Relaxed structures from a DFT study of IrO(hfac) adsorbed on Ir(211)

They can include metastable forms and reference structures, such as a clean host or a free molecule. Learned potentials proposed many of the starting structures, and made any amorphous part.

A slab (C5F6HIr121O3), relaxed in rev-vdW-DF2 with the first 60 atoms held:
136
Lattice="13.643 0 0 -2.7286 13.3674 0 0 0 25" pbc="T T F"
Ir 6.822 0 6
Ir -0.273 1.337 6
Ir 6.276 2.674 6
Ir -0.819 4.01 6
Ir 5.73 5.347 6
Ir -1.364 6.684 6
Ir 5.184 8.02 6
Ir -1.91 9.357 6
Ir 4.639 10.694 6
Ir -2.456 12.031 6
Ir 2.183 0.446 6.788
Ir 8.732 1.782 6.788
Ir 1.637 3.119 6.788
Ir 8.186 4.456 6.788
Ir 1.091 5.792 6.788
Ir 7.64 7.129 6.788
Ir 0.546 8.466 6.788
Ir 7.094 9.803 6.788
Ir 0 11.139 6.788
Ir 6.549 12.476 6.788
Ir 11.187 0.891 7.575
Ir 4.093 2.228 7.575
Ir 10.642 3.565 7.575
Ir 3.547 4.901 7.575
Ir 10.096 6.238 7.575
Ir 3.002 7.575 7.575
Ir 9.55 8.912 7.575
Ir 2.456 10.248 7.575
Ir 9.004 11.585 7.575
Ir 1.91 12.922 7.575
Ir 0 0 8.363
Ir 6.549 1.337 8.363
Ir -0.546 2.674 8.363
Ir 6.003 4.01 8.363
Ir -1.091 5.347 8.363
Ir 5.457 6.684 8.363
Ir -1.637 8.02 8.363
Ir 4.912 9.357 8.363
Ir -2.183 10.694 8.363
Ir 4.366 12.031 8.363
Ir 9.004 0.446 9.151
Ir 1.91 1.782 9.151
Ir 8.459 3.119 9.151
Ir 1.364 4.456 9.151
Ir 7.913 5.792 9.151
Ir 0.819 7.129 9.151
Ir 7.367 8.466 9.151
Ir 0.273 9.803 9.151
Ir 6.822 11.139 9.151
Ir -0.273 12.476 9.151
Ir 4.366 0.891 9.938
Ir 10.914 2.228 9.938
Ir 3.82 3.565 9.938
Ir 10.369 4.901 9.938
Ir 3.274 6.238 9.938
Ir 9.823 7.575 9.938
Ir 2.729 8.912 9.938
Ir 9.277 10.248 9.938
Ir 2.183 11.585 9.938
Ir 8.732 12.922 9.938
Ir 13.339 1.328 10.712
Ir 6.249 2.671 10.721
Ir 12.794 4.002 10.71
Ir 5.717 5.346 10.713
Ir 12.255 6.687 10.706
Ir 5.159 8.016 10.72
Ir 11.703 9.356 10.72
Ir 4.617 10.693 10.717
Ir 11.158 12.025 10.714
Ir 4.07 13.366 10.723
Ir 8.708 1.778 11.449
Ir 2.145 0.44 11.458
Ir 1.593 3.119 11.478
Ir 8.156 4.449 11.463
Ir 1.05 5.78 11.467
Ir 7.61 7.124 11.455
Ir 0.517 8.462 11.456
Ir 7.065 9.794 11.455
Ir -0.037 11.133 11.454
Ir 6.516 12.473 11.464
Ir 11.196 0.911 12.285
Ir 4.099 2.234 12.266
Ir 10.621 3.556 12.294
Ir 3.541 4.902 12.258
Ir 10.092 6.246 12.269
Ir 3.004 7.574 12.257
Ir 9.559 8.879 12.297
Ir 2.467 10.252 12.259
Ir 9.01 11.574 12.271
Ir 1.917 12.927 12.259
Ir 0.002 0.003 13.119
Ir -0.517 2.656 13.137
Ir 5.996 4.013 13.144
Ir 12.522 5.39 13.102
Ir 5.429 6.688 13.147
Ir -1.627 8.03 13.099
Ir 4.909 9.358 13.142
Ir -2.182 10.7 13.139
Ir 4.357 12.028 13.137
Ir 6.555 1.338 13.153
Ir 8.997 0.46 13.787
Ir 1.916 1.765 13.794
Ir 8.428 3.104 13.779
Ir 7.859 5.8 13.756
Ir 0.816 7.147 13.786
Ir 7.336 8.463 13.779
Ir 0.258 9.81 13.779
Ir 6.789 11.128 13.777
Ir -0.287 12.472 13.783
Ir 1.298 4.469 13.889
Ir 4.278 0.867 14.506
Ir 3.707 3.552 14.502
Ir 10.277 4.908 14.519
Ir 3.17 6.223 14.505
Ir 2.636 8.905 14.501
Ir 9.166 10.241 14.504
Ir 2.088 11.568 14.504
Ir 8.631 12.856 14.503
Ir 10.844 2.161 14.624
Ir 9.798 7.573 14.62
Ir 12.687 4.044 15.293
O 11.701 2.686 16.259
O 9.723 5.255 16.44
O -1.038 5.777 16.616
C 9.597 6.586 16.554
C 10.781 7.446 16.572
C 12.128 6.923 16.763
F -0.695 9.187 16.948
F 7.253 6.453 16.977
H 10.647 8.43 17.03
F 0.731 7.571 17.322
C 8.408 6.979 17.437
C -0.552 7.935 17.449
F 8.253 8.323 17.524
F 8.598 6.512 18.694
F -0.848 7.992 18.772

A slab (C5F6HIr121O3), relaxed in rev-vdW-DF2 with the first 60 atoms held:
136
Lattice="13.643 0 0 -2.7286 13.3674 0 0 0 25" pbc="T T F"
Ir 6.822 0 6
Ir -0.273 1.337 6
Ir 6.276 2.674 6
Ir -0.819 4.01 6
Ir 5.73 5.347 6
Ir -1.364 6.684 6
Ir 5.184 8.02 6
Ir -1.91 9.357 6
Ir 4.639 10.694 6
Ir -2.456 12.031 6
Ir 2.183 0.446 6.788
Ir 8.732 1.782 6.788
Ir 1.637 3.119 6.788
Ir 8.186 4.456 6.788
Ir 1.091 5.792 6.788
Ir 7.64 7.129 6.788
Ir 0.546 8.466 6.788
Ir 7.094 9.803 6.788
Ir 0 11.139 6.788
Ir 6.549 12.476 6.788
Ir 11.187 0.891 7.575
Ir 4.093 2.228 7.575
Ir 10.642 3.565 7.575
Ir 3.547 4.901 7.575
Ir 10.096 6.238 7.575
Ir 3.002 7.575 7.575
Ir 9.55 8.912 7.575
Ir 2.456 10.248 7.575
Ir 9.004 11.585 7.575
Ir 1.91 12.922 7.575
Ir 0 0 8.363
Ir 6.549 1.337 8.363
Ir -0.546 2.674 8.363
Ir 6.003 4.01 8.363
Ir -1.091 5.347 8.363
Ir 5.457 6.684 8.363
Ir -1.637 8.02 8.363
Ir 4.912 9.357 8.363
Ir -2.183 10.694 8.363
Ir 4.366 12.031 8.363
Ir 9.004 0.446 9.151
Ir 1.91 1.782 9.151
Ir 8.459 3.119 9.151
Ir 1.364 4.456 9.151
Ir 7.913 5.792 9.151
Ir 0.819 7.129 9.151
Ir 7.367 8.466 9.151
Ir 0.273 9.803 9.151
Ir 6.822 11.139 9.151
Ir -0.273 12.476 9.151
Ir 4.366 0.891 9.938
Ir 10.914 2.228 9.938
Ir 3.82 3.565 9.938
Ir 10.369 4.901 9.938
Ir 3.274 6.238 9.938
Ir 9.823 7.575 9.938
Ir 2.729 8.912 9.938
Ir 9.277 10.248 9.938
Ir 2.183 11.585 9.938
Ir 8.732 12.922 9.938
Ir 13.345 1.333 10.72
Ir 6.252 2.662 10.712
Ir 12.799 4.008 10.722
Ir 5.707 5.338 10.704
Ir 12.25 6.678 10.728
Ir 5.158 8.006 10.707
Ir 11.719 9.347 10.717
Ir 4.607 10.688 10.717
Ir 11.154 12.025 10.719
Ir 4.065 13.363 10.713
Ir 8.697 1.774 11.449
Ir 2.144 0.438 11.454
Ir 1.597 3.117 11.459
Ir 8.155 4.447 11.451
Ir 1.059 5.791 11.464
Ir 7.611 7.121 11.465
Ir 0.52 8.462 11.46
Ir 7.061 9.795 11.453
Ir -0.045 11.127 11.47
Ir 6.518 12.469 11.454
Ir 11.194 0.882 12.257
Ir 4.098 2.227 12.255
Ir 10.646 3.58 12.26
Ir 3.552 4.911 12.258
Ir 10.103 6.268 12.301
Ir 2.986 7.585 12.263
Ir 9.554 8.902 12.291
Ir 2.464 10.24 12.292
Ir 9.017 11.565 12.292
Ir 1.912 12.921 12.266
Ir 6.542 1.326 13.139
Ir 13.084 2.67 13.136
Ir 5.995 4 13.115
Ir -1.631 8.029 13.148
Ir 4.928 9.388 13.07
Ir 11.437 10.693 13.117
Ir 4.371 12.027 13.122
Ir 10.914 13.364 13.144
Ir -1.079 5.358 13.153
Ir 5.489 6.638 13.168
Ir 8.972 0.448 13.775
Ir 1.883 1.78 13.776
Ir 8.433 3.094 13.776
Ir 1.356 4.459 13.786
Ir 7.901 5.73 13.774
Ir 0.823 7.129 13.798
Ir 7.303 8.46 13.785
Ir 0.271 9.793 13.787
Ir 6.822 11.164 13.786
Ir -0.302 12.475 13.781
Ir 4.254 0.875 14.5
Ir 10.815 2.206 14.497
Ir 3.722 3.533 14.497
Ir 10.283 4.834 14.501
Ir 3.258 6.188 14.526
Ir 2.067 11.603 14.508
Ir 8.625 12.941 14.505
Ir 9.716 7.521 14.63
Ir 2.629 8.923 14.642
Ir 9.166 10.233 14.569
Ir 5.071 8.07 15.297
O 3.608 8.846 16.299
C 9.872 8.574 16.534
O 9.318 9.808 16.507
F -1.599 9.566 16.639
O 6.789 8.044 16.701
C 9.11 7.349 16.759
C 7.684 7.192 16.925
F 6.015 5.476 17.059
F 11.919 7.424 17.073
H 9.689 6.534 17.199
C 11.268 8.608 17.18
F 8.086 4.828 17.314
C 7.219 5.843 17.535
F 11.144 8.882 18.503
F 7.109 6.002 18.877

A slab (C5F6HIr121O3), relaxed in rev-vdW-DF2 with the first 60 atoms held:
136
Lattice="13.643 0 0 -2.7286 13.3674 0 0 0 25" pbc="T T F"
Ir 6.822 0 6
Ir -0.273 1.337 6
Ir 6.276 2.674 6
Ir -0.819 4.01 6
Ir 5.73 5.347 6
Ir -1.364 6.684 6
Ir 5.184 8.02 6
Ir -1.91 9.357 6
Ir 4.639 10.694 6
Ir -2.456 12.031 6
Ir 2.183 0.446 6.788
Ir 8.732 1.782 6.788
Ir 1.637 3.119 6.788
Ir 8.186 4.456 6.788
Ir 1.091 5.792 6.788
Ir 7.64 7.129 6.788
Ir 0.546 8.466 6.788
Ir 7.094 9.803 6.788
Ir 0 11.139 6.788
Ir 6.549 12.476 6.788
Ir 11.187 0.891 7.575
Ir 4.093 2.228 7.575
Ir 10.642 3.565 7.575
Ir 3.547 4.901 7.575
Ir 10.096 6.238 7.575
Ir 3.002 7.575 7.575
Ir 9.55 8.912 7.575
Ir 2.456 10.248 7.575
Ir 9.004 11.585 7.575
Ir 1.91 12.922 7.575
Ir 0 0 8.363
Ir 6.549 1.337 8.363
Ir -0.546 2.674 8.363
Ir 6.003 4.01 8.363
Ir -1.091 5.347 8.363
Ir 5.457 6.684 8.363
Ir -1.637 8.02 8.363
Ir 4.912 9.357 8.363
Ir -2.183 10.694 8.363
Ir 4.366 12.031 8.363
Ir 9.004 0.446 9.151
Ir 1.91 1.782 9.151
Ir 8.459 3.119 9.151
Ir 1.364 4.456 9.151
Ir 7.913 5.792 9.151
Ir 0.819 7.129 9.151
Ir 7.367 8.466 9.151
Ir 0.273 9.803 9.151
Ir 6.822 11.139 9.151
Ir -0.273 12.476 9.151
Ir 4.366 0.891 9.938
Ir 10.914 2.228 9.938
Ir 3.82 3.565 9.938
Ir 10.369 4.901 9.938
Ir 3.274 6.238 9.938
Ir 9.823 7.575 9.938
Ir 2.729 8.912 9.938
Ir 9.277 10.248 9.938
Ir 2.183 11.585 9.938
Ir 8.732 12.922 9.938
Ir 13.351 1.329 10.711
Ir 6.253 2.668 10.723
Ir 12.799 3.998 10.708
Ir 5.718 5.336 10.715
Ir 12.249 6.677 10.722
Ir 5.152 8.013 10.724
Ir 11.706 9.357 10.714
Ir 4.611 10.688 10.719
Ir 11.167 12.027 10.718
Ir 4.068 13.365 10.72
Ir 2.146 0.457 11.489
Ir 8.7 1.779 11.458
Ir 1.613 3.099 11.473
Ir 8.161 4.452 11.459
Ir 1.055 5.78 11.464
Ir 7.597 7.12 11.466
Ir 0.516 8.46 11.453
Ir 7.056 9.797 11.454
Ir -0.035 11.14 11.452
Ir 6.508 12.472 11.457
Ir 11.191 0.895 12.256
Ir 4.091 2.236 12.27
Ir 10.628 3.574 12.262
Ir 3.543 4.89 12.272
Ir 10.105 6.228 12.29
Ir 3.01 7.543 12.3
Ir 9.553 8.914 12.264
Ir 2.462 10.235 12.256
Ir 9.013 11.587 12.258
Ir 1.91 12.941 12.259
Ir 13.64 0.003 13.112
Ir 6.558 1.348 13.146
Ir -0.531 2.628 13.135
Ir 6.016 4.02 13.133
Ir -1.082 5.389 13.102
Ir 5.425 6.677 13.127
Ir -1.639 8.024 13.124
Ir 4.906 9.354 13.148
Ir 11.455 10.691 13.144
Ir 4.352 12.023 13.132
Ir 8.989 0.447 13.781
Ir 8.459 3.115 13.792
Ir 1.303 4.453 13.766
Ir 7.9 5.793 13.782
Ir 0.809 7.163 13.787
Ir 7.333 8.459 13.778
Ir 0.242 9.813 13.778
Ir 6.793 11.139 13.774
Ir -0.295 12.457 13.776
Ir 1.89 1.791 13.981
Ir 4.32 0.804 14.497
Ir 10.878 2.171 14.524
Ir 9.703 7.597 14.507
Ir 2.627 8.921 14.507
Ir 9.162 10.232 14.499
Ir 2.093 11.554 14.495
Ir 8.624 12.89 14.502
Ir 3.818 3.528 14.557
Ir 10.258 4.916 14.611
Ir 3.171 6.196 14.585
Ir 12.748 3.954 15.321
C 1.619 2.376 16.122
O 11.31 4.867 16.208
C 2.985 2.958 16.441
O 0.585 3.254 16.37
O 2.76 5.478 16.442
C 3.46 4.328 16.557
F 0.179 0.538 16.701
F 2.33 0.205 16.946
C 1.342 1.139 17.017
H 3.633 2.243 16.962
F 5.441 5.596 16.98
F 5.545 3.454 17.403
C 4.726 4.535 17.409
F 1.265 1.517 18.317
F 4.374 4.77 18.695

A slab (C5F6HIr121O3), relaxed in rev-vdW-DF2 with the first 60 atoms held:
136
Lattice="13.643 0 0 -2.7286 13.3674 0 0 0 25" pbc="T T F"
Ir 6.822 0 6
Ir -0.273 1.337 6
Ir 6.276 2.674 6
Ir -0.819 4.01 6
Ir 5.73 5.347 6
Ir -1.364 6.684 6
Ir 5.184 8.02 6
Ir -1.91 9.357 6
Ir 4.639 10.694 6
Ir -2.456 12.031 6
Ir 2.183 0.446 6.788
Ir 8.732 1.782 6.788
Ir 1.637 3.119 6.788
Ir 8.186 4.456 6.788
Ir 1.091 5.792 6.788
Ir 7.64 7.129 6.788
Ir 0.546 8.466 6.788
Ir 7.094 9.803 6.788
Ir 0 11.139 6.788
Ir 6.549 12.476 6.788
Ir 11.187 0.891 7.575
Ir 4.093 2.228 7.575
Ir 10.642 3.565 7.575
Ir 3.547 4.901 7.575
Ir 10.096 6.238 7.575
Ir 3.002 7.575 7.575
Ir 9.55 8.912 7.575
Ir 2.456 10.248 7.575
Ir 9.004 11.585 7.575
Ir 1.91 12.922 7.575
Ir 0 0 8.363
Ir 6.549 1.337 8.363
Ir -0.546 2.674 8.363
Ir 6.003 4.01 8.363
Ir -1.091 5.347 8.363
Ir 5.457 6.684 8.363
Ir -1.637 8.02 8.363
Ir 4.912 9.357 8.363
Ir -2.183 10.694 8.363
Ir 4.366 12.031 8.363
Ir 9.004 0.446 9.151
Ir 1.91 1.782 9.151
Ir 8.459 3.119 9.151
Ir 1.364 4.456 9.151
Ir 7.913 5.792 9.151
Ir 0.819 7.129 9.151
Ir 7.367 8.466 9.151
Ir 0.273 9.803 9.151
Ir 6.822 11.139 9.151
Ir -0.273 12.476 9.151
Ir 4.366 0.891 9.938
Ir 10.914 2.228 9.938
Ir 3.82 3.565 9.938
Ir 10.369 4.901 9.938
Ir 3.274 6.238 9.938
Ir 9.823 7.575 9.938
Ir 2.729 8.912 9.938
Ir 9.277 10.248 9.938
Ir 2.183 11.585 9.938
Ir 8.732 12.922 9.938
Ir 13.344 1.324 10.714
Ir 6.257 2.664 10.716
Ir 12.801 4 10.729
Ir 5.698 5.343 10.719
Ir 12.253 6.684 10.715
Ir 5.157 8.015 10.717
Ir 11.714 9.355 10.719
Ir 4.614 10.691 10.718
Ir 11.167 12.026 10.719
Ir 4.073 13.361 10.718
Ir 2.152 0.426 11.485
Ir 8.708 1.78 11.453
Ir 1.605 3.091 11.495
Ir 8.143 4.447 11.463
Ir 1.065 5.784 11.454
Ir 7.604 7.124 11.453
Ir 0.511 8.465 11.455
Ir 7.054 9.798 11.457
Ir -0.036 11.15 11.488
Ir 6.517 12.471 11.456
Ir 11.17 0.9 12.263
Ir 4.082 2.22 12.268
Ir 10.65 3.557 12.287
Ir 3.558 4.873 12.297
Ir 10.101 6.24 12.265
Ir 3.007 7.561 12.255
Ir 9.562 8.915 12.259
Ir 2.456 10.263 12.257
Ir 9.008 11.59 12.26
Ir 1.912 12.925 12.258
Ir 6.573 1.347 13.124
Ir -0.546 2.72 13.085
Ir 5.97 4.011 13.122
Ir -1.09 5.352 13.128
Ir 5.453 6.683 13.144
Ir 12.002 8.019 13.144
Ir 4.895 9.349 13.131
Ir -2.182 10.698 13.117
Ir 4.376 12.04 13.145
Ir 10.914 13.328 13.151
Ir 8.986 0.438 13.782
Ir 1.871 1.779 13.829
Ir 8.429 3.126 13.768
Ir 1.366 4.488 13.793
Ir 7.878 5.789 13.777
Ir 0.789 7.137 13.781
Ir 7.339 8.463 13.774
Ir 0.252 9.79 13.784
Ir 6.804 11.137 13.779
Ir -0.265 12.48 13.963
Ir 4.431 0.861 14.533
Ir 10.242 4.912 14.508
Ir 3.178 6.25 14.507
Ir 9.709 7.555 14.5
Ir 2.641 8.88 14.496
Ir 9.168 10.214 14.501
Ir 2.152 11.494 14.498
Ir 8.672 12.858 14.52
Ir 10.751 2.239 14.631
Ir 3.761 3.541 14.587
Ir 13.155 1.34 15.342
O 1.435 1.089 15.895
C -0.511 13.28 16
O 11.655 1.958 16.311
C 3.609 0.324 16.415
C 4.177 1.661 16.543
O 3.544 2.854 16.474
F -2.361 11.887 16.682
F 6.246 2.782 16.942
H 1.436 12.909 16.943
C -1.123 12.304 17.019
F -0.34 11.21 17.17
F 6.203 0.632 17.346
C 5.466 1.77 17.375
F -1.223 12.902 18.236
F 5.153 2.017 18.67
